Relaxed crystal structures

LaScCCl2 (P21/m), relaxed in r2SCAN:
{"group": "P2_1/m", "cell": {"a": 6.586, "b": 3.721, "c": 9.23, "beta": 90.97}, "sites": [["La", "2e", 0.0968, 0.25, 0.1612], ["Sc", "2e", 0.4209, 0.25, 0.8706], ["C", "2e", 0.7241, 0.25, -0.0076], ["Cl", "2e", 0.4622, 0.25, 0.3194], ["Cl", "2e", 0.1223, 0.25, 0.6632]]}

La4Sc4PS10Cl (P1), relaxed in r2SCAN:
{"group": "P1", "cell": {"a": 7.197, "b": 9.668, "c": 6.649, "alpha": 90.36, "beta": 89.28, "gamma": 89.8}, "sites": [["La", "1a", 0.09, 0.25, 0.965], ["La", "1a", 0.4091, 0.7668, 0.4782], ["La", "1a", 0.9167, 0.7578, 0.0447], ["La", "1a", 0.5981, 0.2508, 0.5521], ["Sc", "1a", 0.0061, 0.0084, 0.5072], ["Sc", "1a", 0.499, -0.0036, -0.0047], ["Sc", "1a", 0.0004, 0.506, 0.507], ["Sc", "1a", 0.5014, 0.5166, 0.0039], ["Cl", "1a", 0.4708, 0.2576, 0.1333], ["S", "1a", 0.0282, 0.7545, 0.6238], ["S", "1a", 0.5449, 0.7536, 0.8825], ["S", "1a", 0.9688, 0.2576, 0.3829], ["P", "1a", 0.3129, 0.0619, 0.6911], ["S", "1a", 0.1946, 0.9491, 0.1896], ["S", "1a", 0.6915, 0.5664, 0.3198], ["S", "1a", 0.8086, 0.4431, 0.8247], ["S", "1a", 0.6928, 0.9516, 0.3172], ["S", "1a", 0.8094, 0.0657, 0.8246], ["S", "1a", 0.3112, 0.4438, 0.699], ["S", "1a", 0.1976, 0.5652, 0.1958]]}

La4Sc4PS10Cl (P1), relaxed in r2SCAN:
{"group": "P1", "cell": {"a": 9.815, "b": 9.632, "c": 9.82, "alpha": 90.03, "beta": 95.4, "gamma": 90.02}, "sites": [["La", "1a", 0.2775, 0.25, 0.1845], ["La", "1a", 0.7765, 0.2382, 0.698], ["La", "1a", 0.1823, 0.7564, 0.7929], ["La", "1a", 0.6713, 0.7398, 0.291], ["La", "1a", 0.2167, 0.7359, 0.3216], ["La", "1a", 0.7078, 0.739, 0.8068], ["La", "1a", 0.2956, 0.2445, 0.7202], ["La", "1a", 0.8024, 0.2666, 0.234], ["Sc", "1a", -0.0032, 0.0018, 0.9899], ["Sc", "1a", 0.4796, -0.0029, -0.0018], ["Sc", "1a", -0.0187, -0.0117, 0.5155], ["Sc", "1a", 0.4874, -0.002, 0.5019], ["Sc", "1a", -0.0054, 0.5009, 0.008], ["Sc", "1a", 0.4946, 0.4926, 0.0029], ["Sc", "1a", -0.0078, 0.5005, 0.5096], ["Sc", "1a", 0.4879, 0.4915, 0.5086], ["P", "1a", 0.2368, 0.0559, 0.939], ["P", "1a", 0.9179, 0.9387, 0.75], ["Cl", "1a", 0.7469, 0.9353, 0.074], ["Cl", "1a", 0.0493, 0.0604, 0.2569], ["S", "1a", 0.7331, 0.0552, 0.4323], ["S", "1a", 0.426, 0.934, 0.2501], ["S", "1a", 0.2394, 0.9386, 0.5609], ["S", "1a", 0.5537, 0.0511, 0.7564], ["S", "1a", 0.2398, 0.4392, 0.9418], ["S", "1a", 0.9317, 0.5539, 0.7543], ["S", "1a", 0.7464, 0.5554, 0.0728], ["S", "1a", 0.0599, 0.4404, 0.2607], ["S", "1a", 0.7362, 0.4474, 0.4476], ["S", "1a", 0.4286, 0.5463, 0.2518], ["S", "1a", 0.2442, 0.5544, 0.5739], ["S", "1a", 0.5566, 0.4344, 0.7591], ["S", "1a", 0.0275, 0.2464, 0.5662], ["S", "1a", 0.5408, 0.2437, 0.0827], ["S", "1a", 0.0656, 0.7504, 0.0541], ["S", "1a", 0.5549, 0.7448, 0.5451], ["S", "1a", 0.4558, 0.744, 0.9351], ["S", "1a", 0.9472, 0.7461, 0.417], ["S", "1a", 0.4113, 0.2454, 0.4598], ["S", "1a", 0.9107, 0.2494, 0.9718]]}

La4Sc4PSe10Br (P1), relaxed in r2SCAN:
{"group": "P1", "cell": {"a": 10.197, "b": 10.046, "c": 10.207, "alpha": 89.95, "beta": 95.99, "gamma": 90.07}, "sites": [["La", "1a", 0.2775, 0.25, 0.1845], ["La", "1a", 0.7782, 0.2381, 0.7021], ["La", "1a", 0.1748, 0.7602, 0.8029], ["La", "1a", 0.6659, 0.741, 0.3016], ["La", "1a", 0.2159, 0.7369, 0.3403], ["La", "1a", 0.714, 0.7518, 0.8239], ["La", "1a", 0.3042, 0.2408, 0.7344], ["La", "1a", 0.8109, 0.2669, 0.2421], ["Sc", "1a", 0.0069, 0.007, 0.9916], ["Sc", "1a", 0.4733, -0.0024, 0.0077], ["Sc", "1a", -0.0196, -0.0116, 0.5355], ["Sc", "1a", 0.4878, -0.0005, 0.5118], ["Sc", "1a", -0.0033, 0.5051, 0.0183], ["Sc", "1a", 0.4963, 0.4947, 0.0119], ["Sc", "1a", -0.007, 0.501, 0.5208], ["Sc", "1a", 0.488, 0.4917, 0.5191], ["P", "1a", 0.2397, 0.0598, 0.9463], ["P", "1a", 0.9209, 0.9402, 0.7622], ["Br", "1a", 0.7493, 0.9384, 0.0866], ["Br", "1a", 0.0558, 0.0616, 0.2677], ["Se", "1a", 0.7332, 0.0585, 0.4415], ["Se", "1a", 0.421, 0.934, 0.2585], ["Se", "1a", 0.2415, 0.9394, 0.5775], ["Se", "1a", 0.5597, 0.0519, 0.7685], ["Se", "1a", 0.2392, 0.4401, 0.9464], ["Se", "1a", 0.9281, 0.5607, 0.7632], ["Se", "1a", 0.7492, 0.5597, 0.0856], ["Se", "1a", 0.0656, 0.4417, 0.2726], ["Se", "1a", 0.7358, 0.4441, 0.4544], ["Se", "1a", 0.4253, 0.5498, 0.2601], ["Se", "1a", 0.2465, 0.5575, 0.5903], ["Se", "1a", 0.5614, 0.4312, 0.7703], ["Se", "1a", 0.0335, 0.2471, 0.5821], ["Se", "1a", 0.5441, 0.2442, 0.0939], ["Se", "1a", 0.0703, 0.7548, 0.0672], ["Se", "1a", 0.5595, 0.746, 0.5596], ["Se", "1a", 0.4529, 0.7455, 0.9384], ["Se", "1a", 0.9443, 0.748, 0.4286], ["Se", "1a", 0.4054, 0.2461, 0.4662], ["Se", "1a", 0.9133, 0.2525, 0.9773]]}

La4Sc4AsSe10Br (P1), relaxed in r2SCAN:
{"group": "P1", "cell": {"a": 10.228, "b": 10.05, "c": 10.235, "alpha": 90, "beta": 96, "gamma": 90.03}, "sites": [["La", "1a", 0.2775, 0.25, 0.1845], ["La", "1a", 0.777, 0.2373, 0.6994], ["La", "1a", 0.1741, 0.7578, 0.8012], ["La", "1a", 0.6647, 0.7397, 0.3004], ["La", "1a", 0.2149, 0.7353, 0.3374], ["La", "1a", 0.7078, 0.7419, 0.8221], ["La", "1a", 0.3031, 0.2436, 0.7286], ["La", "1a", 0.8089, 0.2674, 0.2402], ["Sc", "1a", -0.0007, 0.0036, 0.9936], ["Sc", "1a", 0.4756, -0.0034, 0.005], ["Sc", "1a", -0.0204, -0.012, 0.5272], ["Sc", "1a", 0.4861, -0.0016, 0.5092], ["Sc", "1a", -0.0048, 0.5024, 0.0161], ["Sc", "1a", 0.4945, 0.4928, 0.0111], ["Sc", "1a", -0.0082, 0.5, 0.5183], ["Sc", "1a", 0.4874, 0.4916, 0.5169], ["As", "1a", 0.2354, 0.0579, 0.942], ["As", "1a", 0.9141, 0.9373, 0.7571], ["Br", "1a", 0.747, 0.9343, 0.0841], ["Br", "1a", 0.0539, 0.0614, 0.2657], ["Se", "1a", 0.7313, 0.0577, 0.4373], ["Se", "1a", 0.4201, 0.9326, 0.2562], ["Se", "1a", 0.2398, 0.9377, 0.5739], ["Se", "1a", 0.5566, 0.0524, 0.7654], ["Se", "1a", 0.2381, 0.4383, 0.9449], ["Se", "1a", 0.9275, 0.5575, 0.7613], ["Se", "1a", 0.7474, 0.5573, 0.0845], ["Se", "1a", 0.0642, 0.4402, 0.2702], ["Se", "1a", 0.7347, 0.4443, 0.4527], ["Se", "1a", 0.4243, 0.5482, 0.2584], ["Se", "1a", 0.2453, 0.5555, 0.5877], ["Se", "1a", 0.5609, 0.4324, 0.7685], ["Se", "1a", 0.0317, 0.2461, 0.579], ["Se", "1a", 0.543, 0.2429, 0.0925], ["Se", "1a", 0.0689, 0.752, 0.0652], ["Se", "1a", 0.5574, 0.7453, 0.557], ["Se", "1a", 0.4504, 0.7436, 0.9383], ["Se", "1a", 0.9435, 0.7462, 0.424], ["Se", "1a", 0.4063, 0.2457, 0.4638], ["Se", "1a", 0.9089, 0.2507, 0.9755]]}

La8Sc8SbAsSe20Br2 (P1), relaxed in r2SCAN:
{"group": "P1", "cell": {"a": 10.289, "b": 10.062, "c": 10.262, "alpha": 89.95, "beta": 96.06, "gamma": 89.79}, "sites": [["La", "1a", 0.2775, 0.25, 0.1845], ["La", "1a", 0.7739, 0.2325, 0.6924], ["La", "1a", 0.1708, 0.7494, 0.7966], ["La", "1a", 0.6636, 0.7345, 0.2985], ["La", "1a", 0.2115, 0.7335, 0.3296], ["La", "1a", 0.7047, 0.7338, 0.8165], ["La", "1a", 0.3045, 0.2534, 0.7149], ["La", "1a", 0.8057, 0.2643, 0.2361], ["Sc", "1a", -0.0201, -0.0049, 0.9901], ["Sc", "1a", 0.4817, -0.0064, 0.0003], ["Sc", "1a", -0.0225, -0.0166, 0.5225], ["Sc", "1a", 0.4828, -0.0063, 0.5043], ["Sc", "1a", -0.009, 0.496, 0.0102], ["Sc", "1a", 0.492, 0.4905, 0.0065], ["Sc", "1a", -0.0098, 0.4953, 0.5126], ["Sc", "1a", 0.4874, 0.4906, 0.5109], ["Sb", "1a", 0.2261, 0.0555, 0.9296], ["As", "1a", 0.9077, 0.9309, 0.7506], ["Br", "1a", 0.743, 0.9273, 0.0818], ["Br", "1a", 0.05, 0.0583, 0.2604], ["Se", "1a", 0.7296, 0.053, 0.432], ["Se", "1a", 0.4196, 0.9284, 0.2512], ["Se", "1a", 0.2376, 0.9319, 0.5663], ["Se", "1a", 0.5538, 0.051, 0.7591], ["Se", "1a", 0.2359, 0.4368, 0.9408], ["Se", "1a", 0.9256, 0.5515, 0.7556], ["Se", "1a", 0.7441, 0.5537, 0.0802], ["Se", "1a", 0.0606, 0.4358, 0.2644], ["Se", "1a", 0.7333, 0.4427, 0.4475], ["Se", "1a", 0.4219, 0.5461, 0.2536], ["Se", "1a", 0.2437, 0.5506, 0.5799], ["Se", "1a", 0.5608, 0.4319, 0.7632], ["Se", "1a", 0.0291, 0.2417, 0.5747], ["Se", "1a", 0.541, 0.2407, 0.0889], ["Se", "1a", 0.0621, 0.7462, 0.0591], ["Se", "1a", 0.5556, 0.742, 0.553], ["Se", "1a", 0.4486, 0.7407, 0.9317], ["Se", "1a", 0.9424, 0.7418, 0.4191], ["Se", "1a", 0.4122, 0.2435, 0.4573], ["Se", "1a", 0.8991, 0.2463, 0.97]]}

LaScSe2S (Pnma), relaxed in r2SCAN:
{"group": "Pnma", "cell": {"a": 7.557, "b": 9.65, "c": 6.815}, "sites": [["La", "4c", 0.1041, 0.25, 0.989], ["Sc", "4b", 0, 0, 0.5], ["S", "4c", 0.4663, 0.25, 0.1169], ["Se", "8d", 0.3144, 0.0586, 0.6754]]}

La8Sc8SbAsSe12S8Br2 (P1), relaxed in r2SCAN:
{"group": "P1", "cell": {"a": 10.274, "b": 9.659, "c": 10.26, "alpha": 90.09, "beta": 96.13, "gamma": 89.77}, "sites": [["La", "1a", 0.2775, 0.25, 0.1845], ["La", "1a", 0.7729, 0.2379, 0.6905], ["La", "1a", 0.1649, 0.7453, 0.7957], ["La", "1a", 0.6613, 0.7387, 0.2997], ["La", "1a", 0.1803, 0.7374, 0.3027], ["La", "1a", 0.6729, 0.7384, 0.7909], ["La", "1a", 0.2764, 0.2504, 0.6869], ["La", "1a", 0.7764, 0.2619, 0.2054], ["Sc", "1a", -0.0349, -0.0058, 0.9786], ["Sc", "1a", 0.4662, -0.004, -0.0132], ["Sc", "1a", -0.0355, -0.0161, 0.5106], ["Sc", "1a", 0.4688, -0.005, 0.4918], ["Sc", "1a", -0.0272, 0.4952, -0.0047], ["Sc", "1a", 0.4738, 0.4947, -0.0087], ["Sc", "1a", -0.0269, 0.4947, 0.4961], ["Sc", "1a", 0.4705, 0.4923, 0.4957], ["Sb", "1a", 0.2107, 0.0607, 0.9197], ["As", "1a", 0.8952, 0.9301, 0.7386], ["Br", "1a", 0.7279, 0.9347, 0.073], ["Br", "1a", 0.0383, 0.0547, 0.2491], ["Se", "1a", 0.715, 0.0517, 0.4195], ["Se", "1a", 0.403, 0.9336, 0.2378], ["Se", "1a", 0.2243, 0.9351, 0.557], ["Se", "1a", 0.543, 0.0497, 0.7469], ["Se", "1a", 0.2187, 0.4388, 0.925], ["Se", "1a", 0.905, 0.5486, 0.7404], ["Se", "1a", 0.7269, 0.5576, 0.0661], ["Se", "1a", 0.0435, 0.434, 0.2494], ["Se", "1a", 0.7167, 0.4419, 0.4305], ["Se", "1a", 0.4049, 0.5499, 0.2392], ["Se", "1a", 0.2264, 0.5531, 0.5624], ["Se", "1a", 0.5422, 0.4334, 0.7481], ["S", "1a", 0.0092, 0.2426, 0.5603], ["S", "1a", 0.5203, 0.2449, 0.0709], ["S", "1a", 0.0431, 0.7448, 0.0404], ["S", "1a", 0.5391, 0.7427, 0.5339], ["S", "1a", 0.4362, 0.7441, 0.9187], ["S", "1a", 0.9312, 0.7425, 0.409], ["S", "1a", 0.3997, 0.2444, 0.4496], ["S", "1a", 0.8845, 0.2453, 0.9603]]}

La8LuSc7SbAsSe12S8Br2 (P1), relaxed in r2SCAN:
{"group": "P1", "cell": {"a": 10.295, "b": 9.683, "c": 10.289, "alpha": 90.11, "beta": 96.16, "gamma": 89.71}, "sites": [["La", "1a", 0.2775, 0.25, 0.1845], ["La", "1a", 0.7754, 0.2369, 0.6935], ["La", "1a", 0.1656, 0.7452, 0.7982], ["La", "1a", 0.6633, 0.7409, 0.3004], ["La", "1a", 0.1794, 0.7386, 0.3034], ["La", "1a", 0.6756, 0.739, 0.7953], ["La", "1a", 0.2766, 0.2486, 0.6907], ["La", "1a", 0.7776, 0.2618, 0.2063], ["Sc", "1a", -0.0335, -0.0057, 0.9804], ["Sc", "1a", 0.4674, -0.0041, -0.0112], ["Sc", "1a", -0.0343, -0.016, 0.5128], ["Sc", "1a", 0.4698, -0.0054, 0.4939], ["Sc", "1a", -0.0262, 0.4952, -0.0029], ["Sc", "1a", 0.4749, 0.4949, -0.0065], ["Sc", "1a", -0.0257, 0.4945, 0.4981], ["Lu", "1a", 0.4716, 0.492, 0.4977], ["Sb", "1a", 0.212, 0.0594, 0.9223], ["As", "1a", 0.8966, 0.9307, 0.7408], ["Br", "1a", 0.7292, 0.9355, 0.0742], ["Br", "1a", 0.0396, 0.0545, 0.2509], ["Se", "1a", 0.7166, 0.0532, 0.4212], ["Se", "1a", 0.4047, 0.9327, 0.2398], ["Se", "1a", 0.2251, 0.9333, 0.5594], ["Se", "1a", 0.5438, 0.0505, 0.7492], ["Se", "1a", 0.2195, 0.4387, 0.9264], ["Se", "1a", 0.9056, 0.5482, 0.7426], ["Se", "1a", 0.7282, 0.5577, 0.0686], ["Se", "1a", 0.0448, 0.4345, 0.2511], ["Se", "1a", 0.7212, 0.4414, 0.4304], ["Se", "1a", 0.404, 0.5528, 0.2368], ["Se", "1a", 0.2241, 0.5543, 0.5661], ["Se", "1a", 0.5455, 0.4308, 0.755], ["S", "1a", 0.0108, 0.2424, 0.5629], ["S", "1a", 0.5209, 0.2448, 0.0739], ["S", "1a", 0.043, 0.7448, 0.0418], ["S", "1a", 0.547, 0.7472, 0.5372], ["S", "1a", 0.4377, 0.7443, 0.9197], ["S", "1a", 0.9319, 0.743, 0.4112], ["S", "1a", 0.3938, 0.2395, 0.4502], ["S", "1a", 0.8868, 0.2453, 0.9625]]}
